Relaxed surfaces of ScAl2Ru3 (Cmmm)

Miller indices refer to the conventional cell with roughly a = 12.9 Å, b = 4.3 Å, c = 3.0 Å. A slab's termination, or an adsorbate's site, needn't be the most stable one. Unless it was free, the lattice is the bulk crystal's, which may come from another functional.

A (311) slab (8 Al, 12 Ru and 4 Sc atoms), relaxed in RPBE:
24
Lattice="5.3632 0 0 0.0543 7.5773 0 0 0 21.6314" pbc="T T F"
Sc 1.816 1.28 7.365
Ru 4.446 1.319 7.507
Al 3.793 6.359 7.541
Al 5.274 3.758 7.605
Ru 1.076 6.076 7.569
Ru 2.643 3.954 7.763
Ru 2.728 7.554 9.644
Al 3.596 2.449 9.737
Ru 0.936 2.607 9.728
Ru 4.423 4.937 9.714
Sc 0.059 7.572 9.681
Al 1.741 5.085 9.88
Al 1.853 1.215 11.752
Ru 4.534 1.362 11.917
Ru 2.657 3.692 11.904
Al 5.361 3.85 11.895
Ru 0.92 6.323 11.988
Sc 3.589 6.304 11.95
Ru 0.95 2.345 13.868
Al 3.683 2.541 14.027
Ru 2.517 0.223 14.063
Ru 4.51 4.98 14.124
Al 5.218 7.517 14.091
Sc 1.778 5.019 14.266

A (311) slab with N added as an adsorbate (8 Al, 1 N, 12 Ru and 4 Sc atoms), relaxed in RPBE with the first 12 atoms held:
25
Lattice="5.3632 0 0 0.0543 7.5773 0 0 0 21.6314" pbc="T T F"
Sc 1.816 1.28 6.115
Ru 4.446 1.319 6.257
Ru 1.076 6.076 6.319
Al 3.793 6.359 6.291
Al 5.274 3.758 6.355
Ru 2.643 3.954 6.513
Sc 0.059 7.572 8.431
Ru 2.728 7.554 8.394
Al 3.596 2.449 8.487
Ru 0.936 2.607 8.478
Ru 4.423 4.937 8.464
Al 1.741 5.085 8.63
Al 1.789 1.241 10.531
Ru 4.465 1.336 10.666
Ru 2.656 3.706 10.656
Al 5.364 3.79 10.655
Sc 3.58 6.297 10.658
Ru 0.916 6.281 10.753
Al 0.058 0.079 12.709
Ru 0.994 2.42 12.711
Al 3.71 2.58 12.797
Ru 2.701 0.107 12.91
Ru 4.4 5.119 12.936
Sc 1.645 4.931 13.116
N 3.32 6.26 13.943

A (311) slab with N added as an adsorbate (8 Al, 1 N, 12 Ru and 4 Sc atoms), relaxed in RPBE with the first 12 atoms held:
25
Lattice="5.3632 0 0 0.0543 7.5773 0 0 0 21.6314" pbc="T T F"
Sc 1.816 1.28 6.115
Ru 4.446 1.319 6.257
Ru 1.076 6.076 6.319
Al 3.793 6.359 6.291
Al 5.274 3.758 6.355
Ru 2.643 3.954 6.513
Sc 0.059 7.572 8.431
Ru 2.728 7.554 8.394
Al 3.596 2.449 8.487
Ru 0.936 2.607 8.478
Ru 4.423 4.937 8.464
Al 1.741 5.085 8.63
Al 1.815 1.219 10.538
Al 5.374 3.816 10.626
Ru 4.527 1.352 10.678
Ru 2.658 3.72 10.667
Sc 3.582 6.337 10.653
Ru 0.919 6.294 10.758
Al 3.449 2.458 12.685
Ru 2.518 0.129 12.815
Ru 0.806 2.409 12.81
Al 5.231 7.509 12.832
Ru 4.568 4.882 12.901
Sc 1.934 5.117 13.141
N 0.289 3.766 13.937
